Relaxed surfaces of HfMoC2 (R3m)

Miller indices refer to the conventional cell with roughly a = 3.1 Å, c = 16.3 Å. A slab's termination, or an adsorbate's site, needn't be the most stable one. Unless it was free, the lattice is the bulk crystal's, which may come from another functional.

A (01-15) slab (14 C, 7 Hf and 7 Mo atoms), relaxed in r2SCAN with the first 12 atoms held:
28
Lattice="3.1152 0 0 1.5576 7.0509 0 0 0 27.9962" pbc="T T F"
Mo 1.558 5.822 11.656
C 1.558 0.298 11.753
Hf 3.115 1.89 11.904
C 1.558 3.638 12.184
Mo 3.115 4.101 13.734
C 1.558 5.629 13.831
Hf 1.558 0.169 13.982
C 3.115 1.918 14.262
Mo 1.558 2.381 15.812
C 3.115 3.908 15.909
Hf 1.558 5.5 16.06
C 1.558 0.198 16.34
C 1.557 3.601 7.532
Mo 3.115 2.168 7.705
Hf 3.115 5.363 7.715
C 3.115 0.007 8.006
Mo 1.558 0.46 9.598
C 3.115 2.037 9.715
Hf 1.558 3.637 9.823
C 3.115 5.372 10.044
Mo 3.115 0.669 17.896
C 1.558 2.165 18.061
Hf 3.115 3.756 18.137
C 1.558 5.57 18.369
Mo 3.115 5.938 19.882
C 3.116 0.442 20.176
Hf 1.557 2.104 20.287
C 3.116 3.908 20.377

A (01-12) slab (12 C, 6 Hf and 6 Mo atoms), relaxed in r2SCAN with the first 8 atoms held:
24
Lattice="3.1152 0 0 0 5.7212 0 0 0 29.0819" pbc="T T F"
C 0 4.908 12.622
Hf 1.558 3.177 12.996
C 0 1.64 13.434
Mo 1.558 0.181 13.899
C 1.558 4.06 15.183
Hf 0 2.329 15.557
C 1.558 0.792 15.995
Mo 0 5.054 16.46
C 0 0.777 7.826
Hf 1.558 4.884 7.848
C 0 3.338 8.226
Mo 1.558 1.847 8.807
C 1.558 0.001 10.055
Hf 0 4.013 10.414
C 1.558 2.492 10.885
Mo 0 1.017 11.34
C 0 3.208 17.727
Hf 1.558 1.469 18.124
C 0 5.664 18.606
Mo 1.558 4.2 19.001
C 1.558 2.334 20.279
Hf 0 0.604 20.728
C 1.558 4.816 21.16
Mo 0 3.428 21.348

A (10-11) slab (24 C, 12 Hf and 12 Mo atoms), relaxed in r2SCAN with the first 24 atoms held:
48
Lattice="5.7212 0 0 1.6963 5.9951 0 0 0 30.9697" pbc="T T F"
Hf 0.849 1.379 11.72
Hf 1.697 4.376 11.72
C 5.032 0.195 12.823
C 5.88 3.192 12.823
C 2.58 0.889 13.245
C 3.428 3.886 13.245
Mo 4.422 1.986 13.913
Mo 5.27 4.984 13.913
Hf 1.697 2.757 14.382
Hf 2.545 5.755 14.382
C 5.88 1.574 15.485
C 6.728 4.571 15.485
C 3.428 2.268 15.907
C 4.276 5.265 15.907
Mo 4.422 0.368 16.574
Mo 5.27 3.365 16.574
Hf 1.697 1.139 17.043
Hf 2.545 4.136 17.043
C 1.007 2.953 18.146
C 1.855 5.95 18.146
C 3.428 0.649 18.569
C 4.276 3.646 18.569
Mo 5.27 1.746 19.236
Mo 6.118 4.744 19.236
C 4.146 3.684 7.815
C 2.816 4.074 8.024
C 1.717 1.15 8.217
Mo 3.391 2.095 8.843
Hf 6.356 3.034 8.805
Mo 4.373 5.443 8.817
Hf 5.676 0.017 8.963
C 5.054 1.803 10.153
C 5.913 4.799 10.157
C 3.394 5.504 10.633
C 2.559 2.526 10.665
Mo 3.582 0.602 11.303
Mo 4.433 3.605 11.291
Hf 2.552 2.517 19.728
Hf 3.403 5.517 19.748
C 1.01 1.339 20.814
C 1.869 4.326 20.809
C 5.051 5.069 21.396
C 4.146 2.053 21.459
Mo 5.191 0.142 21.727
Mo 6.122 3.126 21.813
Hf 2.404 0.954 22.473
Hf 3.258 3.937 22.461
C 1.547 2.819 23.286

A (1 1 -2 18) slab (28 C, 14 Hf and 14 Mo atoms), relaxed in r2SCAN with the first 22 atoms held:
56
Lattice="5.3957 0 0 1.7986 10.8092 0 0 0 25.8427" pbc="T T F"
Hf 3.597 5.458 10.877
Mo 4.496 0.131 11.011
C 5.396 2.1 11.299
C 4.496 7.571 11.413
Hf 0.899 4.111 11.659
Mo 3.597 9.594 11.793
C 2.698 0.754 12.082
C 1.799 6.225 12.196
Hf 3.597 2.765 12.442
Mo 6.295 8.247 12.576
C 1.799 10.216 12.864
C 4.496 4.878 12.978
Hf 0.899 1.418 13.225
Mo 3.597 6.9 13.359
C 4.496 8.869 13.647
C 1.799 3.531 13.761
Hf 3.597 0.071 14.007
Mo 6.295 5.554 14.141
C 1.799 7.523 14.43
C 4.496 2.184 14.544
Hf 2.698 9.534 14.79
Mo 3.597 4.207 14.924
Hf 0.894 1.62 7.388
C 5.466 3.56 7.634
Mo 4.622 5.536 8.089
C 5.325 7.557 8.2
C 2.651 2.171 8.358
Hf 6.074 9.638 8.554
Mo 1.794 4.131 8.787
C 2.811 6.035 8.827
C 5.38 0.805 9.099
Hf 3.568 8.142 9.311
Mo 4.43 2.799 9.424
C 5.413 4.803 9.794
C 4.521 10.214 9.901
Hf 6.357 6.828 10.008
Mo 1.816 1.413 10.235
C 2.678 3.418 10.548
C 1.763 8.965 10.557
C 1.812 0.854 15.271
C 4.472 6.138 15.253
Hf 5.381 8.132 15.526
Mo 0.865 2.858 15.711
C 1.787 4.818 16.07
C 6.336 10.341 16.217
Mo 3.59 1.585 16.419
Hf 2.641 6.899 16.486
C 4.458 3.446 16.87
C 3.658 9.066 16.862
Hf 5.36 5.457 17.119
Mo 1.066 0.245 17.159
C 1.836 2.087 17.496
C 4.501 0.146 17.638
C 6.175 7.47 17.603
Hf 2.685 3.972 17.886
Mo 5.319 9.195 17.896

A (1 2 -3 11) slab (52 C, 26 Hf and 26 Mo atoms), relaxed in r2SCAN with the first 42 atoms held:
104
Lattice="8.2421 0 0 2.3549 13.1873 0 0 0 25.9188" pbc="T T F"
C 0.589 3.176 10.86
C 5.887 9.77 10.86
Mo 4.121 1.683 11.062
Hf 1.766 5.204 11.114
Mo 9.42 8.276 11.062
Hf 7.065 11.797 11.114
C 5.887 0.47 11.485
C 2.944 7.063 11.485
C 3.532 3.754 11.7
C 8.831 10.348 11.7
Mo 7.065 2.261 11.902
Mo 4.121 8.854 11.902
Hf 4.71 5.782 11.954
Hf 10.008 12.375 11.954
C 0.589 1.048 12.325
C 5.887 7.642 12.325
C 6.476 4.332 12.539
C 3.532 10.926 12.539
Mo 1.766 2.839 12.742
Mo 7.065 9.433 12.742
Hf 7.653 6.36 12.794
Hf 4.71 12.954 12.794
C 3.532 1.626 13.165
C 8.831 8.22 13.165
C 1.177 4.911 13.379
C 6.476 11.504 13.379
Hf 5.298 0.345 13.634
Mo 4.71 3.417 13.582
Hf 2.355 6.938 13.634
Mo 10.008 10.011 13.582
C 6.476 2.204 14.004
C 3.532 8.798 14.004
C 4.121 5.489 14.219
C 9.42 12.082 14.219
Mo 7.653 3.995 14.422
Mo 4.71 10.589 14.422
Hf 8.242 0.923 14.474
Hf 5.298 7.516 14.474
C 1.177 2.782 14.844
C 6.476 9.376 14.844
C 7.065 6.067 15.059
C 4.121 12.661 15.059
Hf 6.552 2.878 7.804
Hf 3.377 9.455 7.877
C 7.68 4.708 7.98
Mo 6.034 6.085 8.036
C 4.588 11.428 8.031
Mo 2.952 12.653 7.976
C 8.138 1.491 8.314
C 5.102 8.101 8.28
C 9.448 8.52 8.391
Hf 1.182 3.429 8.551
Hf 6.338 10.108 8.57
Mo 8.761 6.439 8.696
Mo 5.79 13.13 8.74
C 2.338 5.365 8.902
C 7.557 12.027 8.879
C 8.203 8.7 8.977
C 2.911 2.036 9.191
Hf 9.315 10.699 9.321
Hf 4.069 3.996 9.351
Mo 6.458 0.523 9.473
Mo 3.548 7.088 9.467
C 5.3 5.887 9.853
C 2.32 12.5 9.857
C 5.883 2.585 9.952
C 2.979 9.196 10.037
Mo 6.441 7.735 10.238
Mo 1.163 1.138 10.26
Hf 7.054 4.575 10.276
Hf 4.087 11.204 10.286
C 8.224 6.494 10.665
C 5.286 13.075 10.688
Mo 2.328 4.562 15.215
Mo 7.651 11.177 15.24
Hf 2.981 1.52 15.334
Hf 8.265 8.103 15.328
C 4.122 3.393 15.729
C 4.687 0.028 15.802
C 1.679 6.575 15.761
C 9.446 9.957 15.755
Mo 5.357 5.108 16.033
Hf 5.923 2.107 16.134
Mo 2.379 11.752 16.128
Hf 3.014 8.739 16.162
C 7.525 0.691 16.592
C 7.094 3.896 16.58
C 4.138 10.574 16.619
Mo 8.209 5.636 16.803
Mo 5.311 12.379 16.871
Hf 0.589 2.53 17.022
Hf 5.91 9.29 17.026
C 4.436 7.075 17.066
C 1.668 4.462 17.384
C 7.006 11.129 17.427
C 2.662 1.311 17.561
Mo 8.252 12.809 17.579
C 4.452 5.796 17.73
Mo 2.424 6.375 17.659
C 7.689 7.921 17.695
Hf 3.472 3.393 17.791
Hf 8.793 9.967 17.835
C 8.902 7.427 18.045
C 9.832 11.826 18.07

A (1 2 -3 14) slab (28 C, 14 Hf and 14 Mo atoms), relaxed in r2SCAN with the first 22 atoms held:
56
Lattice="7.2209 0 0 0 8.2421 0 0 0 25.5309" pbc="T T F"
C 4.561 2.944 10.96
Hf 2.517 4.121 10.977
C 0.627 5.298 11.128
Mo 6.02 6.476 11.335
C 3.889 5.887 11.727
Hf 1.845 7.065 11.744
C 7.176 0 11.895
Mo 5.348 1.177 12.102
C 3.217 0.589 12.494
Hf 1.173 1.766 12.511
C 6.504 2.944 12.662
Mo 4.676 4.121 12.869
C 2.545 3.532 13.261
Hf 0.501 4.71 13.278
C 5.832 5.887 13.429
Mo 4.005 7.065 13.636
C 1.873 6.476 14.027
Hf 7.05 7.653 14.045
C 5.16 0.589 14.196
Mo 3.333 1.766 14.403
C 1.201 1.177 14.794
Hf 6.378 2.355 14.812
Mo 2.062 0.023 7.734
Hf 5.38 0.575 7.948
C 3.255 1.717 7.999
C 0.147 7.697 7.983
Mo 1.478 2.859 8.476
Hf 4.555 3.5 8.628
C 6.538 2.313 8.653
C 2.503 4.645 8.716
Mo 0.745 5.884 9.113
Hf 3.876 6.388 9.359
C 5.841 5.245 9.46
C 2 7.615 9.646
Mo 0.142 0.6 9.866
C 5.257 0.007 10.143
Hf 3.236 1.159 10.209
C 1.32 2.352 10.417
Mo 6.658 3.528 10.581
C 4.458 3.527 15.016
Mo 2.645 4.678 15.156
C 0.547 4.045 15.491
Hf 5.591 5.337 15.583
C 3.789 6.507 15.798
Mo 2.081 7.694 15.839
Hf 5.096 0.092 16.407
C 0.017 6.868 16.456
C 3.197 1.151 16.595
Mo 1.349 2.273 16.587
C 6.441 1.864 17
Hf 4.456 2.965 17.187
C 2.397 3.953 17.351
Mo 0.252 4.755 17.373
C 1.064 6.684 17.356
Hf 3.33 5.753 17.819
C 5.419 4.933 17.855

A (1 1 -2 12) slab (20 C, 10 Hf and 10 Mo atoms), relaxed in r2SCAN with the first 16 atoms held:
40
Lattice="5.3957 0 0 1.7986 8.2653 0 0 0 24.3381" pbc="T T F"
C 3.597 2.7 10.598
Hf 4.496 4.743 10.57
Mo 2.698 0.712 10.687
C 5.396 6.92 10.697
C 0.899 1.526 11.621
Hf 1.799 3.569 11.594
C 2.698 5.746 11.721
Mo 1.799 7.804 11.711
C 3.597 0.352 12.645
Hf 4.496 2.395 12.617
C 5.396 4.572 12.744
Mo 4.496 6.63 12.734
Hf 1.799 1.221 13.641
C 2.698 7.443 13.668
C 2.698 3.397 13.768
Mo 1.799 5.455 13.758
C 6.278 6.349 7.539
Hf 5.245 0.209 7.561
C 0.84 2.307 7.699
Mo 5.501 4.264 7.794
C 3.699 4.877 8.435
Hf 4.515 7.073 8.558
C 3.622 0.98 8.684
Mo 2.689 2.96 8.704
Hf 1.874 5.921 9.434
C 0.937 3.895 9.617
C 2.672 8.13 9.602
Mo 5.384 1.905 9.708
C 5.448 2.243 14.726
Hf 6.237 8.25 14.662
Mo 4.482 4.286 14.827
C 5.357 6.237 14.789
Mo 1.848 3.161 15.685
Hf 3.495 7.216 15.733
C 2.853 1.31 15.764
C 2.701 5.13 15.789
Mo 4.691 1.823 16.594
Hf 6.342 5.838 16.705
C 5.492 3.779 16.757
C 7.099 8.104 16.766

A (10-11) slab (12 C, 6 Hf and 6 Mo atoms), relaxed in r2SCAN with the first 11 atoms held:
24
Lattice="3.1152 0 0 -1.5576 5.5051 0 0 0 30.5477" pbc="T T F"
C 1.558 4.789 12.401
C 1.558 2.24 12.823
Mo 0 3.714 13.491
Hf 0 0.882 13.96
C 0 5.23 15.063
C 0 2.681 15.485
Mo 1.558 4.155 16.152
Hf 1.558 1.323 16.621
C 0 0.165 17.724
C 1.558 3.122 18.146
Mo 0 4.595 18.814
C 1.558 1.492 7.834
Mo 0 2.709 8.343
Hf 1.558 5.441 8.49
C 0 4.374 9.715
C 0 1.781 10.199
Mo 1.558 3.283 10.855
Hf 1.558 0.436 11.271
Hf 0 1.779 19.341
C 1.558 0.605 20.395
C 0 3.385 21.133
Mo 1.558 4.972 21.375
Hf 1.558 1.968 22.128
C 0 0.556 22.872
